Relaxed structures from a DFT study of Au on Si's site in SiC (P63mc)

They can include metastable forms and reference structures, such as a clean host or a free molecule. Learned potentials proposed many of the starting structures, and made any amorphous part.

A periodic cell (AuC48Si47, charge -3), relaxed in r2SCAN:
96
Lattice="0 0 10.0772 9.2335 5.3309 0 0 10.6619 0" pbc="T T T"
Si 1.556 2.682 0.025
Si 4.622 2.684 0.014
Si 0 5.325 0.014
Si 3.089 5.338 0.013
Si 6.168 5.346 0.014
Si 1.531 7.996 0.014
Si 4.613 8.016 0.013
Si 7.68 8.013 0.023
Si 0 10.653 0.024
Si 3.065 10.677 0.014
Si 6.144 10.669 0.013
Si 7.703 13.328 0.014
C 1.775 2.809 1.8
C 7.462 8.137 1.798
C 9.232 15.735 1.799
C 6.158 5.341 1.893
C 3.101 5.37 1.896
C 1.551 7.964 1.897
C 4.577 8.013 1.896
C 3.072 10.67 1.894
C 6.126 10.699 1.897
C 9.232 10.665 1.894
C 4.657 13.339 1.896
C 7.681 13.299 1.897
Au -0.001 1.787 2.506
Si 3.075 1.807 2.508
Si 1.556 4.436 2.509
Si 4.621 4.452 2.511
Si 3.075 7.115 2.514
Si 6.159 7.138 2.507
Si 1.514 9.771 2.507
Si 4.604 9.785 2.512
Si 7.674 9.766 2.508
Si 6.154 12.445 2.514
Si 9.231 12.436 2.511
Si 7.715 15.105 2.507
C 3.079 1.789 4.417
C 1.543 4.449 4.418
C 7.696 4.447 4.416
C 4.617 4.451 4.415
C -0.001 7.113 4.415
C 3.078 7.117 4.414
C 6.154 7.121 4.416
C 1.535 9.777 4.416
C 4.613 9.783 4.416
C 7.689 9.779 4.417
C 6.156 12.447 4.414
C -0.001 1.784 4.69
Si 4.614 2.671 5.032
Si 0 5.327 5.029
Si 3.075 5.338 5.032
Si 6.165 5.345 5.028
Si 1.54 8.007 5.032
Si 4.619 8.003 5.032
Si 3.067 10.675 5.029
Si 6.158 10.669 5.032
Si 7.694 13.338 5.031
Si 0 0.027 5.064
Si 1.522 2.663 5.066
Si 7.711 7.994 5.065
C 4.625 2.676 6.921
C 0 5.335 6.925
C 3.084 5.344 6.921
C 6.157 5.341 6.925
C 1.54 7.995 6.921
C 4.609 8.008 6.921
C 3.075 10.672 6.925
C 6.149 10.676 6.921
C 7.693 13.326 6.921
C 1.566 2.689 6.967
C 7.668 8.021 6.966
C 0 10.64 6.965
Si 1.535 0.899 7.577
Si 0.001 3.558 7.578
Si 3.097 3.573 7.569
Si 6.163 3.563 7.559
Si 1.543 6.221 7.559
Si 4.62 6.233 7.56
Si 7.699 6.23 7.576
Si 0.001 8.874 7.567
Si 3.072 8.894 7.559
Si 6.139 8.904 7.569
Si 4.614 11.563 7.56
Si 7.693 11.552 7.56
C 3.112 3.582 9.43
C 0.002 8.857 9.428
C 6.125 8.913 9.429
C 1.541 0.897 9.458
C 0.002 3.564 9.46
C 6.169 3.564 9.454
C 1.544 6.219 9.454
C 4.625 6.238 9.454
C 7.695 6.227 9.457
C 3.068 8.895 9.453
C 7.692 11.55 9.454
C 4.611 11.568 9.454

A periodic cell (AuC48Si47, charge -2, atomic moments summing to 0.6 μB), relaxed in r2SCAN:
96
Lattice="0 0 10.0772 9.2335 5.3309 0 0 10.6619 0" pbc="T T T"
Si 1.565 2.683 0.008
Si 4.626 2.676 0
Si 0.003 5.319 0.001
Si 3.092 5.335 0.001
Si 6.164 5.336 -0.001
Si 4.612 8.009 0
Si 3.068 10.671 0.002
Si 7.701 13.318 0.002
C 1.769 2.809 1.797
C 7.484 8.091 1.778
C 9.2 15.758 1.792
C 0.004 5.322 1.885
C 6.154 5.329 1.882
C 3.102 5.372 1.885
C 1.541 7.975 1.884
C 4.586 8.01 1.885
C 3.068 10.672 1.887
C 6.135 10.674 1.884
C 4.66 13.329 1.884
C 7.686 13.292 1.886
Au 0.018 1.787 2.504
Si 3.091 1.808 2.506
Si 1.572 4.446 2.505
Si 4.619 4.446 2.505
Si 3.078 7.117 2.509
Si 6.142 7.113 2.507
Si 1.522 9.766 2.509
Si 4.602 9.779 2.508
Si 7.684 9.766 2.505
Si 6.161 12.432 2.509
Si 9.23 12.427 2.507
Si 7.69 15.083 2.51
C 3.083 1.785 4.41
C 1.549 4.443 4.41
C 4.622 4.444 4.405
C 0.002 7.102 4.407
C 3.08 7.113 4.405
C 6.157 7.113 4.409
C 1.532 9.774 4.41
C 4.612 9.777 4.407
C 7.695 9.764 4.407
C 6.161 12.435 4.405
C 7.699 15.098 4.41
C 0.009 1.773 4.677
Si 0.006 5.318 5.024
Si 3.081 5.333 5.026
Si 6.167 5.336 5.024
Si 1.54 7.999 5.025
Si 4.619 7.999 5.026
Si 3.069 10.672 5.025
Si 6.159 10.658 5.024
Si 4.621 13.327 5.025
Si 7.698 13.326 5.027
Si 1.533 2.66 5.067
Si 9.232 5.346 5.068
Si 7.712 7.983 5.066
C 0.003 5.328 6.917
C 3.09 5.339 6.912
C 6.16 5.333 6.916
C 1.542 7.988 6.913
C 4.612 8.002 6.914
C 3.077 10.665 6.918
C 6.152 10.667 6.912
C 4.63 13.332 6.912
C 7.697 13.317 6.915
C 1.572 2.684 6.961
C 7.674 8.012 6.96
C 0.003 10.632 6.961
Si 1.546 6.214 7.549
Si 3.074 8.888 7.55
Si 4.616 11.557 7.549
Si 1.54 0.894 7.567
Si 0.008 3.552 7.565
Si 3.104 3.568 7.56
Si 4.625 6.227 7.551
Si 7.7 6.22 7.56
Si 0.004 8.865 7.559
Si 6.142 8.897 7.557
Si 7.696 11.544 7.55
Si 6.167 14.217 7.551
C 0.006 3.555 9.449
C 3.117 3.577 9.422
C 1.546 6.212 9.445
C 4.627 6.232 9.445
C 7.694 6.219 9.443
C 0.003 8.852 9.426
C 3.069 8.89 9.445
C 6.129 8.904 9.423
C 7.695 11.541 9.445
C 4.614 11.56 9.445
C 6.172 14.219 9.445
C 1.54 0.894 9.453
Si 1.535 7.99 10.075
Si 7.681 8.003 10.059
Si 6.147 10.662 10.074
Si 9.229 15.979 10.067

A periodic cell (AuC48Si47, atomic moments summing to 1.8 μB), relaxed in r2SCAN:
96
Lattice="0 0 10.0772 9.2335 5.3309 0 0 10.6619 0" pbc="T T T"
Si 0.002 5.327 0.001
Si 6.158 5.331 0.001
Si 3.075 10.665 0.001
C 1.736 2.779 1.808
C 7.491 8.114 1.805
C 0.001 10.428 1.806
C 0 5.326 1.889
C 3.098 5.349 1.884
C 6.16 5.333 1.891
C 1.543 7.966 1.884
C 4.586 8.007 1.885
C 3.073 10.664 1.889
C 6.131 10.681 1.884
C 4.642 13.335 1.884
C 7.688 13.296 1.885
Si 4.621 4.445 2.518
Si 1.557 4.473 2.522
Si 3.077 7.108 2.519
Si 6.117 7.11 2.521
Au 9.228 7.106 2.51
Si 1.558 9.739 2.522
Si 4.608 9.776 2.517
Si 7.674 9.806 2.521
Si 3.115 12.438 2.522
Si 6.155 12.437 2.519
Si 9.231 12.431 2.518
Si 7.678 15.07 2.522
C 3.082 1.78 4.415
C 1.544 4.445 4.415
C 4.619 4.444 4.412
C -0.001 7.104 4.412
C 3.076 7.109 4.41
C 6.15 7.11 4.414
C 1.537 9.769 4.414
C 4.613 9.774 4.412
C 7.69 9.773 4.414
C 6.156 12.437 4.41
C 7.694 15.097 4.415
C 9.232 7.107 4.651
Si 0 5.328 5.037
Si 3.084 5.335 5.036
Si 6.158 5.332 5.039
Si 1.539 7.992 5.036
Si 4.611 7.998 5.037
Si 3.076 10.663 5.037
Si 6.152 10.663 5.036
Si 4.623 13.33 5.036
Si 7.694 13.32 5.037
Si 1.562 2.678 5.068
Si 7.671 8.008 5.07
Si 9.232 15.966 5.071
C 0.001 5.328 6.924
C 3.083 5.335 6.921
C 6.157 5.331 6.926
C 1.539 7.99 6.921
C 4.609 7.999 6.922
C 3.076 10.664 6.924
C 6.151 10.665 6.921
C 4.624 13.329 6.92
C 7.694 13.319 6.922
C 1.554 2.674 6.952
C 7.681 8.004 6.955
C 0 10.645 6.955
Si 0.001 3.557 7.563
Si 3.097 3.564 7.555
Si 1.542 6.216 7.555
Si 4.62 6.224 7.556
Si 7.691 6.217 7.564
Si 0 8.865 7.556
Si 3.073 8.886 7.555
Si 6.139 8.894 7.556
Si 1.543 11.549 7.563
Si 7.693 11.544 7.555
Si 4.616 11.554 7.555
Si 6.162 14.215 7.556
C 3.105 3.569 9.434
C 1.543 6.212 9.45
C 0 8.855 9.435
C 3.069 8.889 9.449
C 6.13 8.899 9.435
C 7.694 11.54 9.45
C 4.612 11.557 9.449
C 1.539 0.89 9.454
C 0.001 3.554 9.454
C 4.624 6.227 9.451
C 7.695 6.22 9.455
C 6.166 14.217 9.451
Si 1.559 2.677 10.043
Si 7.675 8.008 10.043
Si 0.001 10.639 10.044
Si 4.625 2.67 10.075
Si 3.086 5.336 10.075
Si 1.539 7.986 10.074
Si 4.606 8.003 10.075
Si 6.146 10.667 10.074
Si 7.695 13.314 10.076

A periodic cell (AuC48Si47, charge +2, atomic moments summing to 0.6 μB), relaxed in r2SCAN:
96
Lattice="0 0 10.0772 9.2335 5.3309 0 0 10.6619 0" pbc="T T T"
C 1.715 2.771 1.782
C 7.519 8.097 1.824
C 9.23 15.793 1.83
C 0.003 5.335 1.885
C 3.094 5.345 1.875
C 6.158 5.332 1.89
C 1.537 7.982 1.88
C 4.595 8.008 1.883
C 3.081 10.663 1.885
C 6.14 10.669 1.878
C 4.633 13.334 1.875
C 7.693 13.303 1.884
Au 0.015 1.787 2.509
Si 4.619 4.444 2.526
Si 1.556 4.494 2.524
Si 3.082 7.111 2.531
Si 6.105 7.092 2.543
Si 1.589 9.742 2.545
Si 4.617 9.771 2.527
Si 7.693 9.833 2.542
Si 3.13 12.427 2.524
Si 6.16 12.439 2.531
Si 9.232 12.44 2.527
Si 7.656 15.066 2.545
C 1.538 4.443 4.408
C 4.615 4.441 4.412
C 3.072 7.107 4.413
C 6.139 7.105 4.422
C 1.537 9.767 4.423
C 4.611 9.773 4.415
C 7.689 9.774 4.421
C 3.078 12.437 4.408
C 6.152 12.434 4.413
C 9.231 12.434 4.416
C 7.684 15.089 4.424
C 9.199 7.084 4.615
Si 0 5.331 5.046
Si 3.082 5.333 5.039
Si 1.535 7.986 5.046
Si 4.602 8 5.047
Si 3.079 10.661 5.047
Si 6.145 10.663 5.045
Si 4.621 13.329 5.038
Si 7.691 13.311 5.048
Si 1.572 2.683 5.05
Si 6.147 5.325 5.051
Si 7.638 8.015 5.074
Si 9.222 15.933 5.075
C 1.537 2.664 6.934
C 0.001 5.33 6.926
C 3.08 5.336 6.919
C 6.154 5.329 6.93
C 1.539 7.991 6.929
C 4.609 7.998 6.929
C 3.076 10.662 6.926
C 6.152 10.663 6.928
C 4.622 13.326 6.918
C 7.692 13.318 6.93
C 7.685 7.999 6.953
C 9.231 15.981 6.954
Si 3.097 3.564 7.536
Si 0 3.562 7.551
Si 1.542 6.216 7.554
Si 4.617 6.222 7.556
Si 7.686 6.213 7.559
Si 3.074 8.886 7.557
Si 6.138 8.893 7.553
Si 1.545 11.545 7.552
Si 7.694 11.545 7.557
Si 4.615 11.553 7.554
Si 6.158 14.213 7.556
Si 9.232 14.196 7.554
C 0.007 3.561 9.446
C 3.106 3.57 9.422
C 1.543 6.217 9.449
C 6.139 8.896 9.449
C 1.547 11.553 9.448
C 4.616 11.555 9.448
C 4.625 6.226 9.45
C 7.695 6.219 9.458
C 0.001 8.864 9.451
C 3.075 8.89 9.451
C 7.698 11.545 9.451
C 6.165 14.219 9.451
Si 1.566 2.682 10.003
Si 7.694 8.007 10.017
Si 0.008 10.656 10.02
Si 0.004 5.338 10.071
Si 3.086 5.34 10.063
Si 6.152 5.328 10.076
Si 1.548 7.99 10.069
Si 4.607 7.996 10.073
Si 3.085 10.662 10.071
Si 6.154 10.674 10.068
Si 4.627 13.33 10.062
Si 7.689 13.319 10.074

A periodic cell (AuC92Si91, charge -1, atomic moments summing to 1.2 μB), relaxed in r2SCAN:
184
Lattice="1.5389 7.9964 10.0772 10.7724 7.9964 0 -9.2335 10.6619 0" pbc="T T T"
Si -0.002 5.319 0.004
Si 3.079 5.327 0.002
Si 6.154 5.33 0.008
Si -4.621 7.997 0.005
Si -1.543 7.987 0.009
Si 1.538 7.988 0.01
Si 4.617 7.995 0.004
Si 7.696 7.993 0.001
Si -6.165 10.665 0.006
Si -3.083 10.659 0.008
Si -0.004 10.654 0.009
Si 3.073 10.658 0.008
Si -4.621 13.328 0.006
Si -1.542 13.323 0.008
Si 1.542 13.325 0.008
Si 4.619 13.323 0.008
Si 0.001 15.984 0.001
Si 3.076 15.99 0.004
C 1.726 2.772 1.806
C 9.036 10.762 1.772
C 1.528 18.436 1.78
C -0.001 5.327 1.893
C 3.093 5.35 1.891
C -4.622 7.999 1.893
C -1.543 7.992 1.895
C 1.537 7.993 1.896
C 4.618 7.999 1.892
C 7.689 7.991 1.889
C -6.16 10.662 1.896
C -3.082 10.654 1.896
C -0.006 10.655 1.896
C 3.067 10.656 1.895
C 6.125 10.661 1.888
C -4.592 13.324 1.894
C -1.537 13.315 1.896
C 1.539 13.319 1.896
C 4.617 13.319 1.895
C 7.678 13.345 1.888
C -3.076 15.99 1.895
C -0.012 15.963 1.892
C 3.087 15.969 1.893
Si -1.553 4.444 2.517
Si 1.551 4.455 2.531
Si -3.086 7.111 2.524
Si -0.003 7.101 2.525
Si 3.083 7.113 2.525
Si 6.157 7.106 2.523
Si -4.626 9.773 2.526
Si -1.544 9.767 2.526
Si 1.533 9.769 2.526
Si 4.606 9.773 2.524
Si 7.675 9.774 2.514
Si -6.139 12.441 2.533
Si -3.071 12.432 2.526
Si 0.001 12.432 2.524
Si 3.076 12.433 2.523
Si 6.154 12.434 2.521
Si -4.613 15.102 2.524
Si -1.542 15.091 2.523
Si 1.539 15.097 2.522
Si 4.618 15.094 2.523
Si -0.008 17.748 2.519
Si 3.074 17.755 2.523
Au 10.746 9.763 2.566
C 1.546 4.44 4.425
C -0.002 7.102 4.418
C 3.082 7.108 4.419
C -4.624 9.771 4.419
C -1.543 9.768 4.418
C 1.536 9.77 4.418
C 4.616 9.771 4.418
C 7.701 9.774 4.415
C -6.152 12.441 4.427
C -3.076 12.435 4.419
C 0.001 12.437 4.417
C 3.077 12.436 4.417
C 6.155 12.435 4.416
C 9.23 12.431 4.415
C -4.612 15.103 4.418
C -1.538 15.102 4.418
C 1.538 15.101 4.418
C 4.615 15.1 4.418
C 7.689 15.101 4.419
C -3.074 17.77 4.418
C 0.006 17.769 4.42
C 3.072 17.766 4.421
C 1.56 20.44 4.693
Si -0.002 5.317 5.038
Si -1.542 7.99 5.039
Si 1.538 7.991 5.039
Si 4.621 7.995 5.042
Si -3.084 10.657 5.039
Si -0.003 10.659 5.039
Si 3.077 10.659 5.04
Si 6.163 10.657 5.039
Si -4.616 13.325 5.044
Si -1.539 13.327 5.039
Si 1.539 13.326 5.041
Si 4.617 13.324 5.04
Si 7.695 13.32 5.041
Si -6.152 15.989 5.042
Si -3.076 15.993 5.042
Si 0.002 15.995 5.043
Si 3.075 15.993 5.043
Si 6.151 15.991 5.043
Si -1.529 18.661 5.04
Si 4.606 18.66 5.043
Si 9.245 10.657 5.079
Si 1.543 18.664 5.084
Si 3.082 21.323 5.092
C 1.538 7.988 6.924
C -3.087 10.656 6.922
C -0.006 10.659 6.923
C 3.077 10.66 6.926
C 6.157 10.659 6.928
C -4.612 13.327 6.934
C -1.54 13.33 6.922
C 1.538 13.326 6.927
C 4.615 13.329 6.925
C 7.69 13.324 6.932
C 10.767 13.317 6.925
C -6.146 15.989 6.928
C -3.075 15.993 6.932
C 0 15.988 6.935
C 3.076 15.987 6.935
C 6.151 15.991 6.931
C 9.228 15.985 6.925
C -4.614 18.656 6.929
C -1.536 18.657 6.934
C 4.611 18.656 6.934
C 1.539 18.631 6.975
C -0.02 21.331 6.971
C 3.104 21.335 6.98
Si -1.552 11.553 7.543
Si 4.621 11.551 7.55
Si -7.695 16.863 7.547
Si -0.006 8.877 7.551
Si 3.078 8.88 7.556
Si 1.536 11.549 7.555
Si 7.688 11.55 7.579
Si -3.078 14.216 7.562
Si -0.002 14.212 7.561
Si 3.076 14.212 7.563
Si 6.155 14.214 7.562
Si 9.232 14.208 7.561
Si -4.615 16.881 7.563
Si -1.537 16.881 7.564
Si 1.538 16.869 7.583
Si 4.612 16.88 7.564
Si 7.692 16.878 7.559
Si -3.076 19.545 7.562
Si 0.002 19.545 7.575
Si 3.075 19.545 7.578
Si 6.15 19.545 7.561
Si 1.54 22.205 7.575
Si 4.628 22.214 7.583
C 3.074 8.88 9.444
C 1.534 11.548 9.443
C -1.565 11.559 9.415
C 4.628 11.556 9.43
C 10.763 16.874 9.435
C 3.077 24.849 9.421
C -3.081 14.218 9.456
C -0.003 14.209 9.457
C 3.076 14.21 9.458
C 6.156 14.216 9.456
C 9.233 14.21 9.456
C -4.618 16.883 9.459
C -1.54 16.878 9.46
C 1.537 16.867 9.473
C 4.614 16.878 9.46
C 7.693 16.879 9.454
C -3.081 19.546 9.459
C -0.005 19.54 9.469
C 3.075 19.542 9.471
C 6.147 19.543 9.455
C -1.544 22.213 9.47
C 1.538 22.204 9.467
C 4.627 22.21 9.472
Si 1.531 7.976 10.048
Si -0.021 10.662 10.044
Si 3.079 10.662 10.059
Si -1.546 13.322 10.075
Si 7.689 18.659 10.074

A periodic cell (AuC92Si91, charge +1, atomic moments summing to 1.2 μB), relaxed in r2SCAN:
184
Lattice="1.5389 7.9964 10.0772 10.7724 7.9964 0 -9.2335 10.6619 0" pbc="T T T"
Si 6.155 5.333 0.003
Si -4.615 7.997 0.002
Si -1.54 7.994 0.006
Si 1.539 7.994 0.005
Si 4.614 7.999 0.001
Si -6.153 10.662 0
Si -3.078 10.661 0.006
Si -0.001 10.659 0.007
Si 3.074 10.661 0.004
Si -4.609 13.329 0.001
Si -1.539 13.325 0.006
Si 1.541 13.326 0.005
Si 4.62 13.326 0.003
C 1.741 2.774 1.807
C 9.043 10.734 1.792
C 1.509 18.46 1.802
C 0.005 5.327 1.892
C 3.101 5.352 1.887
C -4.617 7.995 1.89
C -1.54 7.993 1.893
C 1.538 7.995 1.893
C 4.615 8.001 1.89
C 7.68 7.991 1.887
C -6.154 10.665 1.894
C -3.077 10.659 1.893
C -0.003 10.659 1.893
C 3.068 10.662 1.891
C 6.122 10.667 1.885
C -4.581 13.331 1.89
C -1.531 13.323 1.893
C 1.541 13.325 1.892
C 4.614 13.329 1.89
C 7.682 13.33 1.883
C -3.074 15.994 1.891
C -0.009 15.97 1.887
C 3.075 15.981 1.886
Si -1.542 4.471 2.532
Si 1.565 4.48 2.533
Si -3.078 7.114 2.526
Si 0 7.111 2.523
Si 3.081 7.121 2.523
Si 6.143 7.103 2.524
Si -4.61 9.771 2.526
Si -1.539 9.771 2.523
Si 1.533 9.772 2.522
Si 4.597 9.772 2.524
Si 7.642 9.757 2.53
Au 10.776 9.779 2.504
Si -6.101 12.439 2.536
Si -3.059 12.433 2.526
Si 0.004 12.435 2.523
Si 3.076 12.437 2.523
Si 6.148 12.438 2.526
Si -4.606 15.107 2.525
Si -1.548 15.093 2.526
Si 1.534 15.096 2.527
Si 4.624 15.1 2.527
Si -0.044 17.739 2.536
Si 3.104 17.754 2.54
C 1.546 4.444 4.421
C -0.002 7.104 4.416
C 3.08 7.109 4.416
C -4.62 9.772 4.418
C -1.54 9.77 4.416
C 1.537 9.772 4.415
C 4.614 9.773 4.415
C 7.691 9.771 4.416
C -6.147 12.44 4.423
C -3.073 12.437 4.418
C 0.001 12.437 4.415
C 3.077 12.438 4.415
C 6.154 12.438 4.416
C 9.231 12.433 4.418
C -4.612 15.104 4.417
C -1.54 15.103 4.418
C 1.538 15.103 4.418
C 4.615 15.105 4.416
C 7.691 15.103 4.416
C -3.078 17.77 4.417
C -0.003 17.765 4.422
C 3.074 17.768 4.424
C 1.548 20.434 4.642
Si 0.001 5.33 5.041
Si -1.541 7.994 5.038
Si 1.539 7.996 5.035
Si 4.617 7.997 5.041
Si -3.078 10.659 5.038
Si -0.001 10.66 5.035
Si 3.075 10.662 5.037
Si 6.149 10.663 5.04
Si -4.605 13.329 5.045
Si -1.535 13.326 5.039
Si 1.539 13.325 5.04
Si 4.613 13.328 5.039
Si 7.688 13.328 5.044
Si -6.146 15.997 5.042
Si -3.076 15.993 5.044
Si -0.001 15.984 5.048
Si 3.076 15.985 5.047
Si 6.153 15.992 5.043
Si -1.544 18.656 5.048
Si 4.618 18.658 5.049
Si 9.206 10.67 5.076
Si 1.535 18.627 5.083
Si 3.111 21.338 5.077
C 1.539 7.994 6.924
C -3.082 10.66 6.923
C -0.002 10.661 6.924
C 3.079 10.663 6.924
C 6.158 10.661 6.924
C -4.611 13.328 6.931
C -1.538 13.329 6.925
C 1.539 13.326 6.927
C 4.618 13.331 6.923
C 7.693 13.328 6.93
C 10.77 13.323 6.925
C -6.149 15.992 6.928
C -3.077 15.994 6.932
C 0 15.989 6.935
C 3.077 15.989 6.934
C 6.154 15.994 6.929
C 9.23 15.99 6.924
C -4.615 18.659 6.928
C -1.54 18.658 6.933
C 4.615 18.657 6.932
C 1.538 18.644 6.962
C -0.01 21.327 6.957
C 3.091 21.329 6.96
Si -0.006 8.881 7.542
Si 3.081 8.885 7.549
Si -1.547 11.553 7.54
Si 1.54 11.552 7.549
Si 4.623 11.555 7.543
Si -7.693 16.874 7.542
Si 7.686 11.555 7.571
Si -3.074 14.217 7.559
Si 0.001 14.212 7.56
Si 3.078 14.212 7.56
Si 6.155 14.218 7.559
Si 9.232 14.216 7.557
Si -4.614 16.884 7.56
Si -1.538 16.879 7.564
Si 1.538 16.867 7.577
Si 4.615 16.879 7.563
Si 7.693 16.881 7.556
Si -3.079 19.548 7.561
Si -0.004 19.542 7.574
Si 3.081 19.543 7.572
Si 6.155 19.547 7.559
Si 1.54 22.212 7.568
Si 4.63 22.216 7.572
C 3.08 8.884 9.449
C -1.56 11.559 9.43
C 1.539 11.55 9.447
C 4.638 11.562 9.428
C 10.763 16.876 9.437
C 3.078 24.856 9.434
C -3.078 14.218 9.454
C 0 14.213 9.456
C 3.079 14.213 9.457
C 6.16 14.22 9.453
C 9.234 14.214 9.452
C -4.616 16.883 9.456
C -1.538 16.881 9.458
C 1.538 16.876 9.465
C 4.614 16.881 9.457
C 7.692 16.883 9.452
C -3.077 19.548 9.457
C -0.002 19.545 9.463
C 3.076 19.546 9.462
C 6.15 19.548 9.454
C -1.536 22.216 9.461
C 1.539 22.209 9.459
C 4.622 22.211 9.462
Si 1.533 7.987 10.019
Si -0.014 10.663 10.016
Si 3.097 10.673 10.034
Si -1.541 13.33 10.069
Si 1.54 13.326 10.076
Si 4.623 13.332 10.073
Si 9.225 15.989 10.072
Si 7.684 18.658 10.072
Si 1.534 23.983 10.075
Si 4.621 23.987 10.073

A periodic cell (AuC92Si91, charge +3), relaxed in r2SCAN:
184
Lattice="1.5389 7.9964 10.0772 10.7724 7.9964 0 -9.2335 10.6619 0" pbc="T T T"
Si 6.152 5.332 0
Si -1.543 7.999 0.001
Si 1.539 7.998 0.001
Si -3.078 10.659 0.001
Si -0.002 10.661 0.003
Si 3.076 10.659 0.001
Si -1.541 13.325 0.001
Si 1.538 13.325 0.001
C 1.704 2.768 1.823
C 9.061 10.765 1.81
C 1.533 18.451 1.82
C -0.001 5.341 1.888
C 3.093 5.343 1.883
C -4.619 7.994 1.887
C -1.54 7.999 1.889
C 1.539 8 1.889
C 4.615 7.997 1.886
C 7.685 7.991 1.886
C -6.152 10.657 1.889
C -3.076 10.661 1.889
C -0.002 10.662 1.89
C 3.073 10.663 1.888
C 6.134 10.669 1.881
C -4.6 13.334 1.887
C -1.536 13.325 1.887
C 1.538 13.323 1.887
C 4.612 13.324 1.885
C 7.676 13.34 1.882
C -3.079 15.991 1.889
C -0.004 15.967 1.883
C 3.078 15.968 1.883
Si -1.546 4.507 2.538
Si 1.544 4.508 2.543
Si -3.077 7.126 2.527
Si -0.001 7.127 2.522
Si 3.076 7.126 2.526
Si 6.14 7.101 2.525
Si 7.638 9.748 2.539
Si -4.603 9.767 2.525
Si -1.537 9.774 2.522
Si 1.534 9.776 2.522
Si 4.597 9.769 2.527
Au 10.767 9.765 2.491
Si -6.099 12.413 2.546
Si -3.065 12.429 2.527
Si 0.002 12.435 2.524
Si 3.075 12.437 2.524
Si 6.149 12.444 2.527
Si -4.612 15.107 2.529
Si -1.555 15.092 2.529
Si 1.538 15.091 2.529
Si 4.63 15.093 2.527
Si -0.053 17.728 2.543
Si 3.124 17.73 2.544
C 1.543 4.452 4.421
C 0 7.109 4.414
C 3.077 7.112 4.415
C -4.617 9.772 4.415
C -1.539 9.773 4.415
C 1.537 9.774 4.414
C 4.613 9.772 4.414
C 7.689 9.772 4.416
C -6.147 12.437 4.421
C -3.076 12.436 4.415
C -0.001 12.438 4.415
C 3.077 12.437 4.416
C 6.154 12.438 4.415
C 9.229 12.446 4.417
C -4.616 15.103 4.417
C -1.543 15.101 4.416
C 1.538 15.102 4.418
C 4.619 15.101 4.415
C 7.694 15.107 4.414
C -3.08 17.769 4.416
C -0.006 17.761 4.422
C 3.082 17.76 4.421
C 1.545 20.434 4.595
Si -0.002 5.343 5.045
Si -1.541 7.999 5.038
Si 1.538 8.001 5.036
Si 4.616 7.997 5.041
Si -3.076 10.658 5.039
Si -0.001 10.661 5.034
Si 3.073 10.662 5.035
Si 6.141 10.665 5.041
Si -4.601 13.33 5.047
Si -1.537 13.324 5.038
Si 1.538 13.323 5.038
Si 4.613 13.325 5.038
Si 7.682 13.337 5.044
Si -6.143 16.004 5.043
Si -3.078 15.992 5.043
Si -0.004 15.976 5.047
Si 3.081 15.976 5.047
Si 6.155 15.991 5.043
Si -1.549 18.652 5.049
Si 9.183 10.692 5.063
Si 1.54 18.595 5.065
Si 4.626 18.652 5.051
Si 3.134 21.355 5.064
C 1.538 7.997 6.926
C -3.081 10.658 6.926
C -0.002 10.663 6.926
C 3.077 10.662 6.926
C 6.156 10.659 6.925
C -4.615 13.326 6.929
C -1.54 13.329 6.926
C 1.538 13.33 6.926
C 4.616 13.328 6.926
C 7.692 13.328 6.928
C 10.769 13.327 6.927
C -6.151 15.993 6.927
C -3.078 15.991 6.928
C -0.001 15.991 6.929
C 3.077 15.991 6.93
C 6.154 15.991 6.927
C 9.23 15.992 6.925
C -4.614 18.657 6.927
C -1.54 18.657 6.929
C 1.538 18.658 6.944
C 4.616 18.657 6.93
C -0.002 21.325 6.944
C 3.078 21.324 6.943
Si -0.007 8.883 7.54
Si 3.082 8.883 7.542
Si -1.546 11.552 7.537
Si 1.538 11.557 7.54
Si 4.618 11.552 7.539
Si -7.693 16.88 7.54
Si 7.682 11.558 7.564
Si -3.076 14.215 7.559
Si -0.002 14.214 7.558
Si 3.079 14.214 7.557
Si 6.153 14.217 7.558
Si 9.227 14.218 7.557
Si -4.612 16.882 7.559
Si -1.541 16.877 7.562
Si 1.538 16.865 7.567
Si 4.618 16.877 7.562
Si 7.691 16.878 7.556
Si -3.079 19.545 7.559
Si -0.008 19.543 7.567
Si 3.084 19.542 7.566
Si 6.157 19.545 7.559
Si 1.539 22.218 7.563
Si 4.632 22.218 7.563
C 3.08 8.883 9.447
C -1.559 11.561 9.44
C 1.538 11.557 9.443
C 4.632 11.56 9.441
C 10.767 16.879 9.444
C 3.076 24.856 9.44
C -3.08 14.216 9.453
C 0 14.216 9.453
C 3.076 14.216 9.453
C 6.155 14.216 9.452
C 9.232 14.216 9.453
C -4.617 16.882 9.454
C -1.541 16.881 9.454
C 1.537 16.881 9.457
C 4.615 16.881 9.454
C 7.693 16.88 9.453
C -3.08 19.546 9.454
C -0.002 19.546 9.456
C 3.076 19.546 9.455
C 6.152 19.545 9.452
C -1.54 22.213 9.457
C 1.537 22.21 9.453
C 4.616 22.209 9.453
Si 1.536 7.988 10.008
Si -0.007 10.668 10.003
Si 3.081 10.668 10.007
Si -1.54 13.337 10.071
Si 1.538 13.337 10.072
Si 4.616 13.337 10.071
Si -3.076 15.992 10.076
Si 6.151 15.993 10.074
Si 9.225 15.989 10.071
Si -4.612 18.654 10.073
Si 7.686 18.654 10.069
Si -3.072 21.319 10.074
Si 6.159 21.32 10.076
Si 1.53 23.984 10.072
Si 4.623 23.984 10.072
